Relaxed point defects in YTaPt6 (P4/mmm)

Each is one defect in a periodic cell, named by the atoms that it adds and removes. Nearby atoms may have rearranged, and its site needn't be the most stable one. Unless it was free, the lattice is the bulk crystal's, which may come from another functional.

One interstitial Si atom (Pt48SiTa8Y8), relaxed in r2SCAN with the lattice free:
65
Lattice="-8.0639 -8.0639 0 8.0639 0 -8.2645 16.1279 -16.1278 -16.5291" pbc="T T T"
Ta 20.175 -16.141 -20.692
Pt 14.114 -18.144 -20.637
Pt 12.176 -22.176 -18.868
Pt 18.146 -16.205 -18.868
Pt 16.053 -14.112 -18.868
Pt 18.146 -12.018 -18.868
Pt 14.107 -20.156 -18.704
Pt 12.102 -18.151 -18.704
Pt 16.127 -18.137 -18.704
Pt 14.121 -16.131 -18.704
Pt 10.082 -22.176 -17.32
Y 8.117 -20.211 -16.52
Pt 10.082 -18.139 -16.511
Y 8.059 -16.135 -16.503
Y 12.106 -16.135 -16.503
Pt 10.082 -14.112 -16.505
Pt 14.109 -14.112 -16.511
Y 12.106 -12.088 -16.503
Pt 14.114 -10.08 -16.505
Pt 6.059 -20.152 -14.31
Pt 8.059 -18.152 -14.31
Pt 6.042 -16.135 -14.31
Pt 10.082 -16.137 -14.319
Pt 8.057 -14.112 -14.319
Pt 12.108 -14.112 -14.319
Pt 10.082 -12.086 -14.319
Pt 12.106 -10.071 -14.31
Ta 8.054 -16.141 -12.428
Pt 6.034 -14.112 -12.37
Pt 10.082 -14.112 -12.424
Ta 8.054 -12.083 -12.427
Ta 12.111 -12.083 -12.427
Pt 6.05 -10.08 -12.372
Pt 10.082 -10.064 -12.37
Ta 4.064 -16.158 -12.303
Ta 4.064 -12.066 -12.303
Ta 8.037 -8.094 -12.303
Pt 10.082 -6.048 -12.29
Pt 4.041 -14.112 -10.428
Pt 6.058 -12.093 -10.44
Pt 4.038 -10.073 -10.44
Pt 8.063 -10.087 -10.44
Pt 6.043 -8.067 -10.44
Pt 10.082 -8.071 -10.428
Pt 8.06 -6.048 -10.428
Pt 10.082 -4.025 -10.428
Y 0.053 -8.013 -8.255
Y 3.983 -8.013 -8.255
Y 3.983 -4.083 -8.255
Y -0.005 -12.088 -8.239
Pt 2.018 -10.085 -8.247
Pt 6.055 -6.048 -8.247
Pt 6.05 -2.016 -8.24
Si 2.018 -6.048 -6.9
Pt -2.022 -12.088 -6.046
Pt -0.005 -10.071 -6.046
Pt -2.005 -8.071 -6.046
Pt 4.042 -2.025 -6.046
Pt 2.018 -8.147 -5.927
Pt -0.081 -6.048 -5.927
Pt 4.118 -6.048 -5.927
Pt 2.018 -3.949 -5.927
Pt -1.997 -6.048 -4.105
Pt 2.018 -2.032 -4.105
Ta -0.027 -4.002 -4.039
